Relaxed point defects in ZnPSe3 (C2/m)

Each is one defect in a periodic cell, named by the atoms that it adds and removes. Nearby atoms may have rearranged, and its site needn't be the most stable one. Unless it was free, the lattice is the bulk crystal's, which may come from another functional.

One interstitial Zn atom (P10Se30Zn11, charge -1, atomic moments summing to 0.6 μB), loosely relaxed in r2SCAN+rVV10:
51
Lattice="-8.3346 0 6.7259 0 10.8682 0 -7.3493 5.4341 -6.7526" pbc="T T T"
Zn -7.31 7.195 -6.63
Zn -7.336 14.541 -6.629
P -7.308 10.867 -5.599
Se -9.406 10.876 -5.075
Se -6.189 12.686 -5.09
Se -6.362 5.442 -4.966
Se -6.218 9.051 -5.043
Se -3.79 5.426 -1.792
Se -4.19 9.031 -1.758
Se -13.498 10.819 -1.755
Se -4.173 12.706 -1.762
Se -10.494 9.059 -1.665
Se -7.562 3.586 -1.63
Se -10.486 5.442 -1.647
Se -7.623 7.327 -1.583
Se -7.323 10.895 -1.646
Se -10.467 12.73 -1.627
P -6.345 5.467 -1.411
P -3.153 10.865 -1.173
P -12.579 5.42 -1.14
P -9.44 10.873 -1.073
Zn -3.103 7.231 -0.157
Zn -3.117 3.645 -0.113
Zn -6.315 8.987 -0.061
Zn -12.55 9.093 -0.07
Zn -12.554 12.572 -0.134
Zn -6.306 12.785 -0.08
Zn -9.372 3.705 0.2
Zn -9.373 7.131 0.243
P -6.217 5.446 0.754
P -3.154 10.866 1.045
P -12.63 5.428 1.07
P -9.397 10.867 1.146
Se -5.118 7.244 1.445
Se -5.141 3.635 1.455
Se -2.081 1.83 1.62
Se -11.588 7.29 1.65
Se -2.087 9.028 1.622
Se -5.241 10.867 1.638
Se -11.626 3.56 1.658
Se -8.341 9.05 1.744
Se -11.508 10.863 1.7
Se -8.344 12.691 1.732
Se -8.564 5.413 1.889
Zn -10.428 5.313 3.328
Se -9.367 10.864 5.04
Se -6.336 1.801 5.089
Se -9.22 3.539 5.089
Se -9.201 7.296 5.059
Se -6.351 9.029 5.114
P -8.226 5.423 5.668

One interstitial Zn atom (P10Se30Zn11, charge -3, atomic moments summing to 0.6 μB), loosely relaxed in r2SCAN+rVV10:
51
Lattice="-8.3346 0 6.7259 0 10.8682 0 -7.3493 5.4341 -6.7526" pbc="T T T"
Zn -7.285 7.218 -6.473
Zn -7.335 14.467 -6.503
P -7.328 10.879 -5.778
Se -6.11 12.631 -5.159
Se -6.184 9.106 -5.107
Se -6.344 5.418 -5.028
Se -9.459 7.232 -5.004
Se -9.336 10.895 -5.026
Se -9.461 14.509 -4.999
Se -4.257 12.643 -1.757
Se -7.451 3.681 -1.696
Se -3.622 5.319 -1.694
Se -4.305 9.05 -1.734
Se -10.616 9.193 -1.747
Se -10.399 5.447 -1.605
P -6.29 5.674 -1.647
Se -7.363 10.976 -1.649
Se -10.49 12.804 -1.569
Se -7.805 7.439 -1.377
P -12.496 5.414 -1.159
P -3.197 10.844 -1.139
P -9.471 10.914 -1.091
Zn -12.677 12.542 -0.334
Zn -3.029 7.229 -0.232
Zn -12.599 9.107 -0.155
Zn -3.024 3.544 -0.086
Zn -6.287 12.866 -0.076
Zn -6.304 8.985 0.003
Zn -9.266 3.722 0.134
Zn -9.329 7.027 0.515
P -6.208 5.519 0.559
P -12.574 5.424 1.055
P -9.419 10.872 1.134
P -3.168 10.864 1.094
Se -5.102 3.715 1.337
Se -5.001 7.229 1.349
Se -11.67 3.53 1.656
Se -11.609 7.307 1.663
Se -11.509 10.851 1.692
Se -5.268 10.905 1.651
Se -8.347 12.699 1.707
Se -8.329 9.099 1.795
Se -8.572 5.283 2.046
Zn -10.351 4.874 3.45
Se -6.287 5.364 4.914
Se -6.272 1.76 5.048
Se -6.31 9.092 5.033
Se -9.444 10.832 5.04
Se -9.216 3.156 5.231
Se -9.233 7.634 5.187
P -8.443 5.443 5.465

One interstitial P atom (P11Se30Zn10, charge +1), loosely relaxed in r2SCAN+rVV10:
51
Lattice="-8.3346 0 6.7259 0 10.8682 0 -7.3493 5.4341 -6.7526" pbc="T T T"
Zn -7.435 14.527 -6.673
P -7.376 10.914 -5.592
Se -9.418 7.258 -5.061
Se -6.257 12.741 -5.088
Se -6.351 5.459 -4.994
Se -6.369 9.081 -4.996
Se -9.468 10.934 -5.021
Se -9.415 14.487 -5.045
Se -10.845 5.245 -2.119
Se -6.95 3.535 -1.909
Se -10.471 12.582 -1.81
Se -4.188 8.998 -1.663
Se -13.599 10.81 -1.656
Se -7.319 10.786 -1.688
Se -4.238 12.651 -1.682
Se -4.15 5.53 -1.631
Se -7.495 7.139 -1.563
Se -10.525 8.906 -1.577
P -12.81 5.496 -1.214
P -9.421 10.748 -1.119
P -3.146 10.845 -1.117
P -6.249 5.424 -1.03
Zn -8.858 13.915 -0.555
Zn -12.562 12.639 -0.162
Zn -6.302 8.928 -0.06
Zn -0.097 1.86 0.008
Zn -3.154 3.677 0.023
P -9.706 5.125 0.033
Zn -3.142 7.27 0.041
Zn -12.705 9.186 0.075
Zn -6.119 12.568 0.062
Zn -9.568 7.49 0.359
P -12.668 5.655 1.021
P -9.426 10.917 1.097
P -3.133 10.872 1.096
P -6.197 5.393 1.216
Se -11.217 4.003 1.42
Se -8.318 12.767 1.586
Se -5.076 3.563 1.695
Se -5.167 7.285 1.671
Se -11.736 7.499 1.736
Se -5.253 10.802 1.664
Se -11.525 11.065 1.687
Se -8.361 9.113 1.787
Se -8.102 5.422 2.202
Se -6.478 1.889 4.996
Se -9.429 7.249 5.05
Se -9.488 3.624 5.108
Se -9.387 10.863 5.052
Se -6.475 9.01 5.175
P -8.389 5.445 5.673

One interstitial P atom (P11Se30Zn10, charge +3), relaxed in r2SCAN+rVV10:
51
Lattice="-8.3346 0 6.7259 0 10.8682 0 -7.3493 5.4341 -6.7526" pbc="T T T"
P -7.385 10.948 -5.702
Se -6.297 9.093 -5.213
Se -6.303 12.773 -5.177
Se -9.272 14.536 -5.067
Se -9.264 7.228 -4.994
Se -6.187 5.49 -4.85
P -5.262 7.1 -3.363
Se -4.299 5.479 -1.923
Se -7.342 7.137 -1.904
Se -7.412 3.47 -1.718
Se -10.436 8.983 -1.684
Se -7.264 10.779 -1.678
Se -10.476 12.647 -1.724
Se -13.601 14.499 -1.666
Se -10.432 5.458 -1.62
Se -13.587 7.306 -1.599
Se -4.162 12.781 -1.615
Se -4.194 9.093 -1.544
P -6.395 5.295 -1.167
P -12.544 5.452 -1.065
P -9.39 10.842 -1.123
P -3.098 10.955 -1.073
Zn -12.545 9.225 -0.169
Zn -12.539 12.639 -0.06
Zn -9.42 3.545 0.001
Zn -9.435 7.339 0.013
Zn -6.269 12.641 -0.033
Zn -3.024 7.379 0.142
Zn -6.262 9.252 0.177
Zn -2.974 3.478 0.261
P -6.268 5.458 1.03
P -12.421 5.306 1.132
P -9.415 10.853 1.096
P -3.073 10.894 1.15
Se -5.23 3.627 1.623
Se -8.375 5.473 1.596
Se -5.203 7.308 1.551
Se -11.542 10.792 1.646
Se -11.432 3.464 1.683
Se -2.133 5.464 1.673
Se -8.374 9 1.676
Se -8.313 12.661 1.666
Se -11.449 7.142 1.837
Se -5.162 10.953 1.795
Se -6.292 5.499 4.916
Se -9.542 3.67 5.016
Se -9.53 7.236 4.951
Se -9.335 10.888 5.031
P -8.382 5.456 5.555
Zn -8.437 1.936 6.539
Zn -8.478 8.902 6.466

One interstitial P atom (P11Se30Zn10, charge +5), loosely relaxed in r2SCAN+rVV10:
51
Lattice="-8.3346 0 6.7259 0 10.8682 0 -7.3493 5.4341 -6.7526" pbc="T T T"
Zn -7.29 7.163 -6.64
Zn -7.283 14.425 -6.548
P -7.351 10.773 -5.644
Se -6.255 8.951 -5.062
Se -6.279 12.583 -5.005
Se -9.386 14.309 -5.008
Se -6.246 5.412 -4.937
Se -9.365 7.116 -4.943
Se -3.548 5.528 -2.018
Se -10.472 5.727 -1.855
P -5.374 4.415 -1.817
Se -7.461 7.69 -1.828
Se -7.314 11.095 -1.796
Se -10.666 12.678 -1.825
Se -13.398 7.219 -1.692
Se -4.105 8.982 -1.696
Se -10.578 9.216 -1.724
Se -13.468 10.843 -1.675
Se -4.042 12.593 -1.593
Se -13.559 14.382 -1.634
Se -8.864 3.916 -1.467
P -7.12 5.667 -1.217
P -2.983 10.743 -1.053
P -9.415 11.013 -1.141
P -12.544 5.335 -1.034
Zn -2.632 3.283 -0.048
Zn -2.986 7.21 -0.014
Zn -9.546 7.63 -0.013
Zn -6.124 9.071 -0.024
Zn -12.526 9.1 0.111
Zn -6.279 12.177 0.145
Zn -12.51 12.625 0.069
Se -5.356 3.657 0.472
P -6.555 5.596 0.897
Zn -9.338 3.68 0.987
P -9.387 10.919 1.099
P -12.474 5.424 1.181
P -3.049 10.728 1.155
Se -5.158 7.148 1.474
Se -2.142 5.236 1.571
Se -8.297 9.087 1.614
Se -11.431 7.292 1.703
Se -11.606 3.499 1.828
Se -5.157 10.69 1.778
Se -11.454 10.908 1.766
Se -8.16 12.605 1.845
Se -8.397 5.674 2.007
Se -9.138 3.481 4.953
Se -9.257 7.226 5.059
Se -9.178 10.765 5.185
P -8.23 5.372 5.626

One interstitial P atom (P11Se30Zn10, charge -1), loosely relaxed in r2SCAN+rVV10:
51
Lattice="-8.3346 0 6.7259 0 10.8682 0 -7.3493 5.4341 -6.7526" pbc="T T T"
P -7.327 10.867 -5.689
P -6.323 5.306 -5.606
Se -6.277 12.728 -5.185
Se -6.253 9.055 -5.106
Se -9.397 10.883 -5.054
Se -6.701 6.251 -3.638
Se -10.305 5.46 -1.76
Se -4.242 12.619 -1.798
Se -7.348 3.521 -1.657
Se -10.491 9.064 -1.657
Se -7.31 10.898 -1.652
Se -10.481 12.692 -1.654
Se -4.066 5.391 -1.623
Se -4.232 8.976 -1.644
P -6.296 5.481 -1.37
P -12.43 5.435 -1.295
Se -7.383 7.535 -1.23
P -3.159 10.823 -1.187
P -9.398 10.867 -1.077
Zn -3.263 3.539 -0.09
Zn -12.544 9.086 -0.059
Zn -12.54 12.685 -0.068
Zn -9.372 3.593 -0.002
Zn -3.131 7.207 0.023
Zn -6.33 12.703 -0.007
Zn -9.472 7.191 0.147
Zn -6.123 8.976 0.351
P -12.534 5.411 0.904
P -6.261 5.381 0.944
P -3.124 10.884 1.029
P -9.437 10.856 1.143
Se -2.109 1.894 1.509
Se -11.484 3.616 1.588
Se -5.242 3.554 1.615
Se -11.56 7.241 1.621
Se -8.342 5.358 1.675
Se -2.094 9.062 1.667
Se -11.559 10.863 1.67
Se -5.222 10.901 1.681
Se -8.384 12.681 1.719
Se -5.122 7.111 1.754
Se -8.422 9.045 1.809
Se -6.138 1.842 4.894
Se -6.152 9.041 4.894
Se -9.4 10.811 4.94
Se -9.349 3.549 5.013
Se -6.219 5.43 4.996
Se -9.398 7.222 4.988
P -8.321 5.396 5.576
Zn -8.22 1.767 6.58
Zn -8.394 8.929 6.616

One interstitial P atom (P11Se30Zn10, charge -3), loosely relaxed in r2SCAN+rVV10:
51
Lattice="-8.3346 0 6.7259 0 10.8682 0 -7.3493 5.4341 -6.7526" pbc="T T T"
Zn -7.307 14.561 -6.664
Zn -7.35 7.178 -6.525
P -7.334 10.757 -6.078
Se -6.304 12.56 -5.383
Se -6.285 9.065 -5.112
Se -6.333 5.325 -5.019
Se -9.357 7.129 -4.906
Se -4.361 5.415 -1.935
Se -10.397 12.626 -1.866
Se -13.326 10.534 -1.755
Se -4.446 9.155 -1.657
Se -7.253 10.864 -1.694
Se -4.205 12.666 -1.705
Se -13.628 7.01 -1.641
Se -10.294 8.957 -1.621
Se -7.505 3.615 -1.461
Se -10.46 5.338 -1.505
Se -7.416 7.202 -1.422
P -3.178 10.845 -1.056
P -9.353 10.881 -1.147
P -12.559 5.232 -0.944
P -6.327 5.37 -0.868
Zn -3.089 3.77 -0.395
Zn -12.527 12.559 -0.374
Zn -3.177 7.24 -0.283
Zn -12.698 8.774 -0.135
Zn -6.227 12.709 -0.019
Zn -6.214 9.042 0.118
Zn -9.362 7.51 0.324
Zn -9.517 3.84 0.405
P -9.316 11 1.081
P -3.082 10.821 1.17
P -12.48 5.274 1.255
P -6.183 5.296 1.29
Se -2.07 5.388 1.312
Se -4.861 3.506 1.482
Se -11.7 14.072 1.529
Se -5.02 7.177 1.584
Se -2.074 8.929 1.602
Se -11.399 11.062 1.616
Se -8.211 12.802 1.656
Se -8.119 9.279 1.787
Se -5.168 10.82 1.776
Se -11.319 8.149 1.909
Se -8.818 5.66 2.036
P -10.75 6.304 3.088
Se -9.799 7.674 4.722
Se -6.376 8.939 5.006
Se -9.262 3.194 5.097
Se -9.419 10.8 5.094
P -8.239 5.22 5.168

One interstitial P atom (P11Se30Zn10, charge +2, atomic moments summing to 0.6 μB), loosely relaxed in r2SCAN+rVV10:
51
Lattice="-8.3346 0 6.7259 0 10.8682 0 -7.3493 5.4341 -6.7526" pbc="T T T"
P -7.408 11.047 -5.675
Se -6.32 12.886 -5.201
Se -9.341 7.291 -5.072
Se -9.351 14.536 -5.066
Se -6.269 9.015 -4.985
Se -6.153 5.389 -4.837
P -5.506 7.231 -3.558
Se -7.301 7.072 -1.978
Se -7.366 3.484 -1.679
Se -4.136 5.32 -1.701
Se -10.432 5.47 -1.676
Se -10.446 8.993 -1.689
Se -7.276 10.773 -1.68
Se -10.465 12.657 -1.729
Se -4.162 12.718 -1.687
Se -13.592 14.511 -1.704
Se -13.618 7.287 -1.562
Se -4.206 9.046 -1.596
P -6.236 5.276 -1.145
P -12.53 5.439 -1.074
P -9.399 10.847 -1.125
P -3.123 10.908 -1.096
Zn -12.552 9.112 -0.057
Zn -12.552 12.641 -0.068
Zn -6.238 12.658 -0.054
Zn -0.064 1.95 -0.043
Zn -9.364 3.56 -0.02
Zn -9.536 7.345 0.04
Zn -3.102 7.315 0.014
Zn -3.11 3.611 0.132
Zn -6.241 9.257 0.166
P -12.375 5.317 1.129
P -6.273 5.462 1.053
P -9.412 10.853 1.093
P -3.095 10.901 1.124
Se -11.38 3.462 1.641
Se -8.387 5.479 1.571
Se -5.228 7.317 1.58
Se -8.344 9.01 1.649
Se -11.54 10.783 1.648
Se -5.253 3.643 1.707
Se -2.155 5.55 1.658
Se -8.306 12.644 1.681
Se -11.391 7.156 1.777
Se -5.191 10.993 1.754
Se -9.486 7.237 4.894
Se -6.256 5.45 5.035
Se -9.431 3.638 5.063
Se -9.34 10.893 5.061
P -8.37 5.476 5.603
Zn -8.515 8.922 6.451

One interstitial P atom (P11Se30Zn10, charge +4, atomic moments summing to 0.7 μB), loosely relaxed in r2SCAN+rVV10:
51
Lattice="-8.3346 0 6.7259 0 10.8682 0 -7.3493 5.4341 -6.7526" pbc="T T T"
Zn -7.289 7.185 -6.657
Zn -7.302 14.392 -6.579
P -7.338 10.776 -5.641
Se -6.257 5.418 -4.987
Se -9.37 7.129 -4.957
Se -6.258 8.954 -5.046
Se -6.278 12.59 -5.001
Se -9.389 14.315 -5.016
Se -3.648 5.601 -1.997
Se -10.464 5.71 -1.859
P -5.397 4.366 -1.813
Se -7.439 7.665 -1.789
Se -7.322 11.119 -1.796
Se -10.66 12.701 -1.804
Se -13.358 7.219 -1.736
Se -4.1 8.991 -1.699
Se -10.555 9.22 -1.726
Se -13.464 10.79 -1.664
Se -13.572 14.396 -1.659
Se -4.039 12.601 -1.613
Se -8.855 3.911 -1.423
P -7.106 5.641 -1.168
P -12.543 5.331 -1.057
P -2.973 10.757 -1.066
P -9.42 11.021 -1.139
Zn -2.631 3.323 -0.062
Zn -3.003 7.203 -0.029
Zn -9.521 7.645 -0.041
Zn -6.099 9.029 -0.014
Zn -12.552 12.611 0.035
Zn -12.549 9.09 0.105
Zn -6.279 12.194 0.138
Se -5.342 3.647 0.501
P -6.539 5.586 0.944
Zn -9.348 3.681 1.02
P -3.042 10.736 1.142
P -9.393 10.912 1.1
P -12.481 5.429 1.158
Se -5.161 7.149 1.534
Se -2.133 5.257 1.571
Se -8.304 9.086 1.624
Se -11.407 7.282 1.671
Se -11.624 3.503 1.81
Se -5.156 10.691 1.751
Se -11.462 10.908 1.755
Se -8.168 12.595 1.852
Se -8.366 5.633 2.075
Se -9.146 3.481 4.97
Se -9.231 7.239 5.065
Se -9.177 10.774 5.162
P -8.226 5.377 5.628

One interstitial P atom (P11Se30Zn10, charge -2, atomic moments summing to 0.6 μB), loosely relaxed in r2SCAN+rVV10:
51
Lattice="-8.3346 0 6.7259 0 10.8682 0 -7.3493 5.4341 -6.7526" pbc="T T T"
Zn -7.369 14.449 -6.698
P -7.381 10.816 -5.961
Se -6.278 12.562 -5.271
Se -6.344 9.028 -5.234
Se -6.257 5.371 -5.038
Se -9.254 7.171 -5.003
Se -9.377 14.423 -5.048
Se -13.297 10.682 -1.777
Se -10.282 12.657 -1.809
Se -10.472 5.374 -1.695
Se -4.336 5.456 -1.704
Se -13.614 7.144 -1.662
Se -4.22 12.653 -1.663
Se -10.273 8.986 -1.599
Se -4.227 9.048 -1.615
Se -7.184 10.868 -1.644
Se -7.39 3.632 -1.466
Se -7.394 7.217 -1.407
P -12.527 5.32 -1.092
P -9.285 10.87 -1.079
P -3.14 10.86 -1.046
P -6.311 5.412 -0.77
Zn -12.615 12.611 -0.494
Zn -3.159 3.779 -0.153
Zn -12.63 8.933 -0.153
Zn -3.147 7.198 -0.001
Zn -6.171 9.038 0.046
Zn -9.489 3.631 0.08
Zn -6.191 12.703 0.088
Zn -9.292 7.573 0.353
P -12.531 5.026 1.111
P -3.035 10.852 1.175
P -9.269 10.968 1.151
P -6.244 5.351 1.416
Se -11.656 13.883 1.405
Se -4.931 3.544 1.636
Se -2.076 5.386 1.552
Se -5.072 7.232 1.71
Se -11.345 10.991 1.706
Se -8.198 12.788 1.709
Se -9.076 5.505 1.784
Se -8.063 9.24 1.807
Se -5.131 10.851 1.753
Se -11.392 8.108 1.857
P -11.19 5.974 2.46
Se -9.561 3.482 4.986
Se -6.382 9.036 4.956
Se -9.543 7.344 5.053
Se -9.38 10.821 5.065
P -8.38 5.408 5.259
Zn -8.429 1.839 6.627

One interstitial Se atom (P10Se31Zn10, charge +2), loosely relaxed in r2SCAN+rVV10:
51
Lattice="-8.3346 0 6.7259 0 10.8682 0 -7.3493 5.4341 -6.7526" pbc="T T T"
P -7.379 11.032 -5.585
Se -6.614 15.357 -5.351
Se -6.974 7.097 -5.166
Se -6.118 12.679 -4.954
Se -9.5 7.339 -4.901
Se -9.525 14.464 -4.882
Se -6.134 9.543 -4.726
Se -13.349 7.321 -1.883
Se -7.301 3.606 -1.679
Se -4.125 5.414 -1.652
Se -7.194 7.302 -1.719
Se -10.338 9.024 -1.668
Se -13.515 10.886 -1.654
Se -4.101 12.743 -1.664
Se -10.332 5.493 -1.564
Se -4.145 9.059 -1.629
Se -7.222 10.907 -1.626
Se -10.464 12.66 -1.64
P -12.475 5.399 -1.201
P -6.229 5.435 -1.103
P -9.322 10.884 -1.068
P -3.098 10.902 -1.077
Zn -9.104 7.334 -0.1
Zn -12.355 9.013 -0.098
Zn -9.351 3.603 -0.033
Zn -3.096 7.314 0.018
Zn -6.239 12.76 -0.022
Zn -3.176 3.7 0.056
Zn -6.212 9.114 0.083
Zn -12.409 12.509 0.132
P -12.781 5.142 0.996
P -6.265 5.489 1.11
P -9.354 10.851 1.133
P -3.067 10.846 1.156
Se -11.428 3.56 1.639
Se -5.241 3.645 1.713
Se -8.39 5.477 1.651
Se -2.129 5.544 1.715
Se -5.166 7.291 1.678
Se -8.297 9.008 1.694
Se -11.471 10.68 1.701
Se -5.19 11.008 1.657
Se -8.351 12.706 1.723
Se -12.4 7.123 1.837
Se -5.963 9.02 4.688
Se -9.392 10.932 4.772
Se -9.457 3.757 5.033
Se -9.406 7.252 5.003
P -8.259 5.49 5.679
Zn -8.09 9.117 5.832
Zn -8.185 1.889 5.909

One interstitial Se atom (P10Se31Zn10, charge +4), relaxed in r2SCAN+rVV10:
51
Lattice="-8.3346 0 6.7259 0 10.8682 0 -7.3493 5.4341 -6.7526" pbc="T T T"
P -7.351 10.958 -5.66
Se -6.256 9.046 -5.349
Se -9.234 7.242 -5.102
Se -6.267 12.766 -5.14
Se -9.196 14.592 -5.054
Se -9.424 10.865 -4.968
Se -6.198 5.492 -4.879
Se -5.23 7.306 -3.358
Se -4.313 5.47 -1.893
Se -7.433 7.103 -1.91
Se -7.421 3.44 -1.705
Se -10.408 8.97 -1.713
Se -10.467 12.632 -1.741
Se -4.2 12.744 -1.692
Se -10.426 5.454 -1.607
Se -13.587 7.294 -1.631
Se -7.237 10.73 -1.626
Se -13.612 14.502 -1.647
Se -4.206 9.027 -1.387
P -6.421 5.283 -1.177
P -12.537 5.455 -1.051
P -9.378 10.833 -1.124
P -3.112 10.957 -1.134
Zn -12.529 9.284 -0.321
Zn -12.526 12.64 -0.071
Zn -9.418 3.534 0.009
Zn -9.394 7.361 0.003
Zn -6.269 12.636 -0.032
Zn -2.997 3.551 0.244
Zn -2.954 7.333 0.335
Zn -6.314 9.285 0.314
P -6.275 5.462 1.02
P -12.426 5.284 1.146
P -9.436 10.848 1.096
P -3.057 10.905 1.106
Se -5.209 3.629 1.592
Se -8.374 5.46 1.613
Se -5.209 7.303 1.579
Se -11.574 10.761 1.592
Se -11.429 3.441 1.675
Se -8.42 8.991 1.726
Se -8.323 12.647 1.677
Se -5.123 10.976 1.826
Se -11.388 7.1 1.871
Se -6.338 5.529 4.864
Se -9.367 10.866 4.929
Se -9.619 3.715 5.006
Se -9.579 7.241 5.054
P -8.401 5.465 5.588
Zn -8.489 1.906 6.375
Zn -8.457 8.949 6.473

One interstitial Se atom (P10Se31Zn10, charge -2), relaxed in r2SCAN+rVV10:
51
Lattice="-8.3346 0 6.7259 0 10.8682 0 -7.3493 5.4341 -6.7526" pbc="T T T"
Zn -7.277 7.184 -6.198
P -7.417 10.879 -5.633
Se -6.239 5.234 -5.076
Se -9.486 10.867 -4.975
Se -6.327 12.634 -4.975
Se -9.451 14.464 -5.005
Se -6.378 9.072 -4.831
Se -9.934 8.906 -1.9
Se -10.527 12.52 -1.778
Se -4.154 12.649 -1.67
Se -13.493 14.236 -1.682
Se -7.242 3.544 -1.639
Se -10.229 5.242 -1.562
Se -4.129 5.292 -1.635
Se -7.328 7.212 -1.65
Se -12.606 8.194 -1.567
Se -4.387 8.983 -1.602
Se -7.166 10.979 -1.586
P -12.547 5.542 -1.526
P -9.303 10.824 -1.19
P -6.253 5.406 -1.079
P -3.198 10.773 -1.105
Zn -15.475 14.502 -0.187
Zn -9.53 3.403 -0.116
Zn -9.432 7.016 0.009
Zn -3.222 7.196 -0.041
Zn -12.662 12.659 0.007
Zn -6.194 12.749 0.029
Zn -3.125 3.641 0.128
Zn -6.338 9.044 0.066
Zn -12.547 8.918 0.678
P -12.529 5.386 0.762
P -9.382 10.831 1.03
P -6.28 5.422 1.131
P -3.155 10.788 1.114
Se -11.528 3.574 1.551
Se -8.42 12.7 1.641
Se -2.122 1.804 1.675
Se -5.211 3.598 1.732
Se -5.173 7.244 1.674
Se -8.368 9.009 1.682
Se -11.497 10.903 1.656
Se -5.246 10.915 1.743
Se -8.33 5.401 1.787
Se -11.41 7.025 1.794
Se -9.763 3.921 4.928
Se -9.51 10.661 4.913
Se -6.44 5.594 5.01
Se -7.407 1.75 5.082
Se -9.514 7.427 5.229
P -8.485 5.516 5.616

One interstitial Se atom (P10Se31Zn10, charge -4), relaxed in r2SCAN+rVV10:
51
Lattice="-8.3346 0 6.7259 0 10.8682 0 -7.3493 5.4341 -6.7526" pbc="T T T"
Zn -7.187 7.254 -6.392
Zn -7.197 14.458 -6.391
P -7.428 10.863 -5.864
Se -6.265 12.546 -5.054
Se -6.2 5.416 -4.972
Se -9.469 7.227 -4.951
Se -6.271 9.181 -5.045
Se -9.49 14.496 -4.936
Se -4.156 5.413 -1.861
Se -10.404 12.67 -1.857
Se -10.426 9.071 -1.832
Se -4.307 9.079 -1.668
Se -7.293 10.849 -1.732
Se -4.277 12.672 -1.66
Se -7.44 3.611 -1.586
Se -10.375 5.422 -1.565
Se -7.423 7.255 -1.595
P -9.411 10.872 -1.198
P -6.311 5.435 -1.08
P -3.15 10.864 -1.072
P -12.465 5.438 -0.919
Zn -12.667 9.064 -0.364
Zn -12.714 12.717 -0.418
Zn -3.048 3.584 -0.17
Zn -3.076 7.211 -0.24
Zn -6.262 9.071 0.019
Zn -6.277 12.667 -0.047
Zn -9.466 3.624 0.188
Zn -9.491 7.25 0.158
P -6.235 5.433 1.046
P -9.395 10.864 1.036
P -3.134 10.86 1.162
Se -11.632 13.963 1.345
P -12.261 5.42 1.368
Se -11.627 7.745 1.38
Se -2.17 5.432 1.532
Se -5.097 7.253 1.547
Se -5.129 3.612 1.57
Se -8.266 9.058 1.625
Se -8.242 12.649 1.638
Se -11.431 10.864 1.656
Se -5.25 10.891 1.702
Se -8.394 5.444 1.827
Se -10.44 5.405 3.348
Se -6.346 5.44 4.943
Se -6.256 1.702 5.03
Se -6.294 9.201 5.014
Se -9.45 10.861 5.03
Se -9.24 3.101 5.338
P -8.618 5.428 5.328
Se -9.253 7.755 5.328

One interstitial Se atom (P10Se31Zn10, charge +1, atomic moments summing to 0.7 μB), loosely relaxed in r2SCAN+rVV10:
51
Lattice="-8.3346 0 6.7259 0 10.8682 0 -7.3493 5.4341 -6.7526" pbc="T T T"
P -7.37 10.989 -5.682
Se -6.317 12.859 -5.238
Se -6.287 4.828 -5.079
Se -6.862 7.251 -5.059
Se -9.383 14.519 -5.027
Se -6.013 9.576 -4.808
Se -13.385 7.29 -1.833
Se -7.298 3.593 -1.655
Se -4.174 5.476 -1.693
Se -10.378 9.061 -1.694
Se -13.549 10.834 -1.738
Se -7.233 10.894 -1.679
Se -10.427 12.69 -1.708
Se -4.149 12.688 -1.722
Se -10.344 5.466 -1.643
Se -7.336 7.282 -1.628
Se -4.109 9.015 -1.647
P -12.464 5.4 -1.153
P -6.265 5.447 -1.087
P -9.329 10.895 -1.111
P -3.112 10.878 -1.074
Zn -3.193 3.643 -0.051
Zn -12.412 9.061 -0.089
Zn -9.339 3.617 -0.034
Zn -9.405 7.282 0.047
Zn -6.265 8.998 0.011
Zn -12.451 12.658 -0.042
Zn -6.232 12.698 -0.003
Zn -3.099 7.296 0.071
P -12.504 5.322 1.075
P -6.272 5.461 1.123
P -9.349 10.885 1.099
P -3.169 10.849 1.152
Se -11.35 3.554 1.621
Se -11.476 10.843 1.63
Se -5.305 10.813 1.619
Se -5.183 3.631 1.674
Se -8.376 5.44 1.7
Se -2.104 5.433 1.666
Se -11.638 7.245 1.687
Se -5.191 7.273 1.696
Se -8.374 9.017 1.695
Se -8.295 12.7 1.697
Se -2.446 1.9 1.88
Se -9.427 7.191 4.943
Se -6.105 9.014 4.9
Se -9.477 3.653 4.985
Se -9.343 10.805 4.959
P -8.299 5.421 5.585
Zn -8.231 1.851 6.045
Zn -8.235 8.932 6.329

One interstitial Se atom (P10Se31Zn10, charge +3, atomic moments summing to 0.7 μB), loosely relaxed in r2SCAN+rVV10:
51
Lattice="-8.3346 0 6.7259 0 10.8682 0 -7.3493 5.4341 -6.7526" pbc="T T T"
P -7.399 11.037 -5.758
Se -6.295 9.203 -5.238
Se -6.305 12.856 -5.227
Se -9.306 7.302 -5.102
Se -9.259 14.593 -5.063
Se -6.154 5.433 -4.803
Se -5.282 7.279 -3.421
Se -7.303 7.047 -1.87
Se -4.162 5.198 -1.656
Se -10.415 8.975 -1.725
Se -10.45 12.632 -1.745
Se -4.181 12.708 -1.709
Se -13.586 14.525 -1.699
Se -7.405 3.436 -1.642
Se -10.428 5.477 -1.642
Se -7.243 10.716 -1.641
Se -13.615 7.3 -1.544
Se -4.219 9.007 -1.45
P -6.279 5.223 -1.098
P -9.376 10.828 -1.129
P -3.104 10.921 -1.13
P -12.528 5.452 -1.049
Zn -12.561 9.283 -0.28
Zn -12.526 12.663 -0.09
Zn -9.383 3.559 0.007
Zn -9.459 7.357 -0.012
Zn -6.247 12.625 -0.032
Zn -3.143 3.605 0.181
Zn -3.016 7.34 0.184
Zn -6.312 9.23 0.283
P -12.396 5.277 1.149
P -6.282 5.441 1.093
P -9.438 10.846 1.091
P -3.074 10.918 1.103
Se -8.405 5.489 1.599
Se -5.215 7.298 1.606
Se -11.581 10.76 1.595
Se -11.39 3.431 1.655
Se -5.28 3.609 1.745
Se -2.117 5.502 1.692
Se -8.427 8.982 1.7
Se -8.321 12.628 1.69
Se -11.392 7.105 1.844
Se -5.159 10.986 1.783
Se -6.299 5.561 4.878
Se -9.557 7.259 4.925
Se -9.493 3.67 4.974
Se -9.341 10.881 4.982
P -8.396 5.489 5.511
Zn -8.486 8.928 6.433
Zn -8.468 1.957 6.547
